Relaxed structures: Fm-3m CaO(100) on R-3m SrCN2(11-20)

9 cells of CaO(100) on 3 of SrCN2(11-20), with [011] along [1-102]; the film is strained by +3.2% and −3.0% in the plane and +0.2% along its normal. The learned potential PET-MAD placed the film on the substrate, for up to three pairs of terminations. DFT then relaxed up to 6 Å on each side of the interface, with the rest of the substrate held and the rest of the film rigid, and the same atoms of each slab alone.

The interface (30 C, 72 Ca, 60 N, 72 O and 30 Sr atoms), relaxed in r2SCAN+rVV10:
264
Lattice="8.243 6.2362 0 -8.356 6.2362 0 0 0 50.4" pbc="T T F"
N -6.584 5.555 6.701
N -1.051 5.555 6.701
N 4.482 5.555 6.701
C -5.571 6.248 6.672
C -0.038 6.248 6.672
C 5.495 6.248 6.672
N -4.557 6.94 6.68
N 0.976 6.94 6.68
N 6.509 6.94 6.68
Sr -1.385 3.13 6.761
Sr -4.208 9.366 6.761
Sr 1.324 9.366 6.761
Sr -8.345 6.241 8.482
Sr -2.812 6.241 8.482
Sr 2.721 6.241 8.482
N 0.254 2.61 8.594
C -4.164 3.121 8.588
C 1.369 3.121 8.588
N -3.05 3.634 8.571
N 2.483 3.634 8.571
N -2.568 8.847 8.594
N 2.964 8.847 8.594
C -1.454 9.357 8.588
N -0.341 9.87 8.571
N -6.709 5.734 10.54
N -1.176 5.734 10.54
N 4.357 5.734 10.54
C -5.587 6.236 10.53
C -0.054 6.236 10.53
C 5.479 6.236 10.53
N -4.464 6.739 10.529
N 1.069 6.739 10.529
N 6.602 6.739 10.529
Sr -1.409 3.118 10.581
Sr -4.232 9.355 10.581
Sr 1.301 9.355 10.581
Sr 0 0 12.534
N 0.232 2.61 12.534
C -4.178 3.118 12.534
C 1.355 3.118 12.534
N -3.055 3.626 12.534
N 2.478 3.626 12.534
Sr -2.823 6.236 12.534
Sr 2.71 6.236 12.534
N -2.591 8.846 12.534
N 2.942 8.846 12.534
C -1.468 9.354 12.534
N -0.345 9.863 12.534
Sr -1.411 3.118 14.51
Sr 4.121 3.118 14.51
N -6.712 5.728 14.51
N -1.179 5.728 14.51
N 4.354 5.728 14.51
C -5.589 6.236 14.51
C -0.057 6.236 14.51
C 5.476 6.236 14.51
N -4.467 6.744 14.51
N 1.066 6.744 14.51
N 6.599 6.744 14.51
Sr 1.298 9.354 14.51
Sr 0 0 16.486
N 0.232 2.61 16.486
C -4.178 3.118 16.486
C 1.355 3.118 16.486
N -3.055 3.626 16.486
N 2.478 3.626 16.486
Sr -2.823 6.236 16.486
Sr 2.71 6.236 16.486
N -2.591 8.846 16.486
N 2.942 8.846 16.486
C -1.468 9.354 16.486
N -0.345 9.863 16.486
Sr -1.411 3.118 18.462
Sr 4.121 3.118 18.462
N -6.712 5.728 18.462
N -1.179 5.728 18.462
N 4.354 5.728 18.462
C -5.589 6.236 18.462
C -0.057 6.236 18.462
C 5.476 6.236 18.462
N -4.467 6.744 18.462
N 1.066 6.744 18.462
N 6.599 6.744 18.462
Sr 1.298 9.354 18.462
N 0.289 2.588 20.359
C 1.396 3.123 20.402
Sr -2.832 6.211 20.429
Sr 2.71 6.263 20.431
C -1.518 9.346 20.411
N -0.407 9.873 20.36
Sr -0.114 12.467 20.39
N -3.046 3.592 20.477
N 2.501 3.661 20.451
N -2.626 8.817 20.467
N 2.919 8.883 20.496
C 4.058 9.355 20.491
N 4.443 5.721 22.32
C -5.7 6.188 22.349
C 5.541 6.271 22.341
N -4.604 6.737 22.283
Sr -1.209 3.15 22.436
N -6.795 5.64 22.43
N 6.638 6.818 22.378
Sr 4.099 3.11 22.478
N -1.216 5.762 22.498
C -0.078 6.231 22.495
N 1.06 6.699 22.484
Sr 1.075 9.308 22.453
N -3.033 3.503 24.099
N 2.892 8.936 24.144
C 4.051 9.336 24.062
Sr -3.153 6.002 24.229
Sr 2.959 6.429 24.241
N 0.579 2.465 24.308
C 1.555 3.217 24.343
Sr 8.188 6.215 24.287
C -1.745 9.203 24.338
N -0.767 9.954 24.294
N 2.531 3.96 24.391
N -2.725 8.466 24.398
O -3.761 5.584 26.707
O 3.524 6.827 26.72
O 8.181 6.207 26.777
Ca 3.996 9.322 26.766
Ca 0.365 2.439 26.9
Ca 3.087 4.35 26.927
Ca -3.323 8.062 26.925
Ca -0.602 9.972 26.899
O -1.946 2.695 27.106
O 5.436 4.189 27.095
O 0.809 4.865 27.079
Ca -1.45 5.133 27.073
Ca -6.071 5.875 27.056
Ca 5.836 6.536 27.063
Ca 1.207 7.269 27.076
O -1.049 7.541 27.079
O -5.671 8.223 27.095
O 1.704 9.711 27.107
O 4.001 9.323 29.329
Ca 2.685 2.054 29.37
O 0.371 2.368 29.362
Ca -1.946 2.732 29.365
Ca 5.432 4.118 29.371
O 3.121 4.49 29.362
Ca 0.825 4.799 29.38
O -1.512 5.164 29.366
Ca -3.794 5.516 29.358
O -6.1 5.862 29.35
Ca 8.181 6.205 29.356
O 5.862 6.547 29.353
Ca 3.554 6.893 29.357
O 1.271 7.243 29.367
Ca -1.066 7.609 29.38
O -3.36 7.919 29.361
Ca 1.705 9.677 29.365
O -0.611 10.042 29.362
O 2.684 2.047 31.752
Ca 0.375 2.393 31.752
O -1.933 2.74 31.752
O 5.432 4.126 31.752
Ca 3.123 4.472 31.752
O 0.815 4.819 31.752
Ca -1.494 5.165 31.752
O -3.803 5.512 31.752
Ca -6.111 5.858 31.752
O 8.179 6.205 31.752
Ca 5.871 6.551 31.752
O 3.562 6.897 31.752
Ca 1.254 7.244 31.752
O -1.055 7.59 31.752
Ca -3.363 7.937 31.752
Ca 4.001 9.323 31.752
O 1.693 9.669 31.752
Ca -0.616 10.015 31.752
Ca 2.684 2.047 34.154
O 0.375 2.393 34.154
Ca -1.933 2.74 34.154
Ca 5.432 4.126 34.154
O 3.123 4.472 34.154
Ca 0.815 4.819 34.154
O -1.494 5.165 34.154
Ca -3.803 5.512 34.154
O -6.111 5.858 34.154
Ca 8.179 6.205 34.154
O 5.871 6.551 34.154
Ca 3.562 6.897 34.154
O 1.254 7.244 34.154
Ca -1.055 7.59 34.154
O -3.363 7.937 34.154
O 4.001 9.323 34.154
Ca 1.693 9.669 34.154
O -0.616 10.015 34.154
O 2.684 2.047 36.557
Ca 0.375 2.393 36.557
O -1.933 2.74 36.557
O 5.432 4.126 36.557
Ca 3.123 4.472 36.557
O 0.815 4.819 36.557
Ca -1.494 5.165 36.557
O -3.803 5.512 36.557
Ca -6.111 5.858 36.557
O 8.179 6.205 36.557
Ca 5.871 6.551 36.557
O 3.562 6.897 36.557
Ca 1.254 7.244 36.557
O -1.055 7.59 36.557
Ca -3.363 7.937 36.557
Ca 4.001 9.323 36.557
O 1.693 9.669 36.557
Ca -0.616 10.015 36.557
Ca 2.684 2.047 38.959
O 0.375 2.393 38.959
Ca -1.933 2.74 38.959
Ca 5.432 4.126 38.959
O 3.123 4.472 38.959
Ca 0.815 4.819 38.959
O -1.494 5.165 38.959
Ca -3.803 5.512 38.959
O -6.111 5.858 38.959
Ca 8.179 6.205 38.959
O 5.871 6.551 38.959
Ca 3.562 6.897 38.959
O 1.254 7.244 38.959
Ca -1.055 7.59 38.959
O -3.363 7.937 38.959
O 4.001 9.323 38.959
Ca 1.693 9.669 38.959
O -0.616 10.015 38.959
O 2.683 2.045 41.34
Ca 0.375 2.394 41.35
O -1.934 2.738 41.34
O 5.431 4.124 41.34
Ca 3.123 4.473 41.35
O 0.814 4.817 41.34
Ca -1.494 5.166 41.35
O -3.803 5.51 41.34
Ca -6.111 5.859 41.35
O 8.178 6.202 41.34
Ca 5.871 6.552 41.35
O 3.561 6.895 41.34
Ca 1.254 7.245 41.35
O -1.056 7.588 41.34
Ca -3.363 7.938 41.35
Ca 4.001 9.323 41.35
O 1.692 9.667 41.34
Ca -0.616 10.017 41.35
Ca 2.685 2.045 43.715
O 0.375 2.389 43.684
Ca -1.933 2.737 43.715
Ca 5.432 4.123 43.715
O 3.122 4.468 43.684
Ca 0.815 4.816 43.715
O -1.495 5.161 43.684
Ca -3.802 5.509 43.715
O -6.112 5.854 43.684
Ca 8.18 6.202 43.715
O 5.87 6.547 43.684
Ca 3.563 6.895 43.715
O 1.253 7.24 43.684
Ca -1.054 7.588 43.715
O -3.364 7.933 43.684
O 4 9.319 43.684
Ca 1.693 9.667 43.715
O -0.617 10.011 43.684

The strained slab of Fm-3m CaO(100) alone (72 Ca and 72 O atoms), relaxed in r2SCAN+rVV10:
144
Lattice="8.243 6.2362 0 -8.356 6.2362 0 0 0 30.24" pbc="T T F"
O 2.68 2.047 6.791
Ca 0.372 2.394 6.77
O -1.937 2.74 6.791
O 5.428 4.125 6.791
Ca 3.119 4.472 6.77
O 0.811 4.818 6.791
Ca -1.498 5.165 6.77
O -3.807 5.511 6.791
Ca -6.115 5.858 6.77
O 8.175 6.204 6.791
Ca 5.867 6.551 6.77
O 3.558 6.897 6.791
Ca 1.25 7.244 6.77
O -1.059 7.59 6.791
Ca -3.367 7.937 6.77
Ca 3.997 9.323 6.77
O 1.689 9.669 6.791
Ca -0.62 10.016 6.77
Ca 2.68 2.047 9.13
O 0.371 2.394 9.12
Ca -1.937 2.74 9.13
Ca 5.428 4.126 9.13
O 3.119 4.473 9.12
Ca 0.811 4.819 9.13
O -1.498 5.166 9.12
Ca -3.807 5.512 9.13
O -6.115 5.859 9.12
Ca 8.175 6.205 9.13
O 5.867 6.552 9.12
Ca 3.558 6.898 9.13
O 1.25 7.245 9.12
Ca -1.059 7.591 9.13
O -3.367 7.937 9.12
O 3.997 9.323 9.12
Ca 1.689 9.669 9.13
O -0.62 10.016 9.12
O 2.68 2.048 11.517
Ca 0.372 2.395 11.517
O -1.937 2.741 11.517
O 5.428 4.127 11.517
Ca 3.119 4.473 11.517
O 0.811 4.82 11.517
Ca -1.498 5.166 11.517
O -3.806 5.513 11.517
Ca -6.115 5.859 11.517
O 8.175 6.206 11.517
Ca 5.867 6.552 11.517
O 3.558 6.899 11.517
Ca 1.25 7.245 11.517
O -1.059 7.592 11.517
Ca -3.367 7.938 11.517
Ca 3.997 9.324 11.517
O 1.689 9.67 11.517
Ca -0.62 10.017 11.517
Ca 2.68 2.048 13.919
O 0.372 2.395 13.919
Ca -1.937 2.741 13.919
Ca 5.428 4.127 13.919
O 3.119 4.473 13.919
Ca 0.811 4.82 13.919
O -1.498 5.166 13.919
Ca -3.806 5.513 13.919
O -6.115 5.859 13.919
Ca 8.175 6.206 13.919
O 5.867 6.552 13.919
Ca 3.558 6.899 13.919
O 1.25 7.245 13.919
Ca -1.059 7.592 13.919
O -3.367 7.938 13.919
O 3.997 9.324 13.919
Ca 1.689 9.67 13.919
O -0.62 10.017 13.919
O 2.68 2.048 16.322
Ca 0.372 2.395 16.322
O -1.937 2.741 16.322
O 5.428 4.127 16.322
Ca 3.119 4.473 16.322
O 0.811 4.82 16.322
Ca -1.498 5.166 16.322
O -3.806 5.513 16.322
Ca -6.115 5.859 16.322
O 8.175 6.206 16.322
Ca 5.867 6.552 16.322
O 3.558 6.899 16.322
Ca 1.25 7.245 16.322
O -1.059 7.592 16.322
Ca -3.367 7.938 16.322
Ca 3.997 9.324 16.322
O 1.689 9.67 16.322
Ca -0.62 10.017 16.322
Ca 2.68 2.048 18.724
O 0.372 2.395 18.724
Ca -1.937 2.741 18.724
Ca 5.428 4.127 18.724
O 3.119 4.473 18.724
Ca 0.811 4.82 18.724
O -1.498 5.166 18.724
Ca -3.806 5.513 18.724
O -6.115 5.859 18.724
Ca 8.175 6.206 18.724
O 5.867 6.552 18.724
Ca 3.558 6.899 18.724
O 1.25 7.245 18.724
Ca -1.059 7.592 18.724
O -3.367 7.938 18.724
O 3.997 9.324 18.724
Ca 1.689 9.67 18.724
O -0.62 10.017 18.724
O 2.679 2.046 21.105
Ca 0.372 2.396 21.115
O -1.938 2.739 21.105
O 5.427 4.125 21.105
Ca 3.119 4.474 21.115
O 0.81 4.818 21.105
Ca -1.498 5.167 21.115
O -3.807 5.511 21.105
Ca -6.115 5.86 21.115
O 8.175 6.204 21.105
Ca 5.867 6.553 21.115
O 3.558 6.897 21.105
Ca 1.25 7.246 21.115
O -1.06 7.59 21.105
Ca -3.367 7.939 21.115
Ca 3.997 9.325 21.115
O 1.688 9.668 21.105
Ca -0.62 10.018 21.115
O 0.371 2.391 23.448
O 3.118 4.47 23.448
O -1.499 5.162 23.448
O -6.116 5.855 23.448
O 5.866 6.548 23.448
O 1.249 7.241 23.448
O -3.368 7.934 23.448
O 3.997 9.32 23.448
O -0.62 10.013 23.448
Ca 2.681 2.046 23.48
Ca -1.936 2.739 23.48
Ca 5.428 4.125 23.48
Ca 0.811 4.817 23.48
Ca -3.806 5.51 23.48
Ca 8.176 6.203 23.48
Ca 3.559 6.896 23.48
Ca -1.058 7.589 23.48
Ca 1.689 9.668 23.48
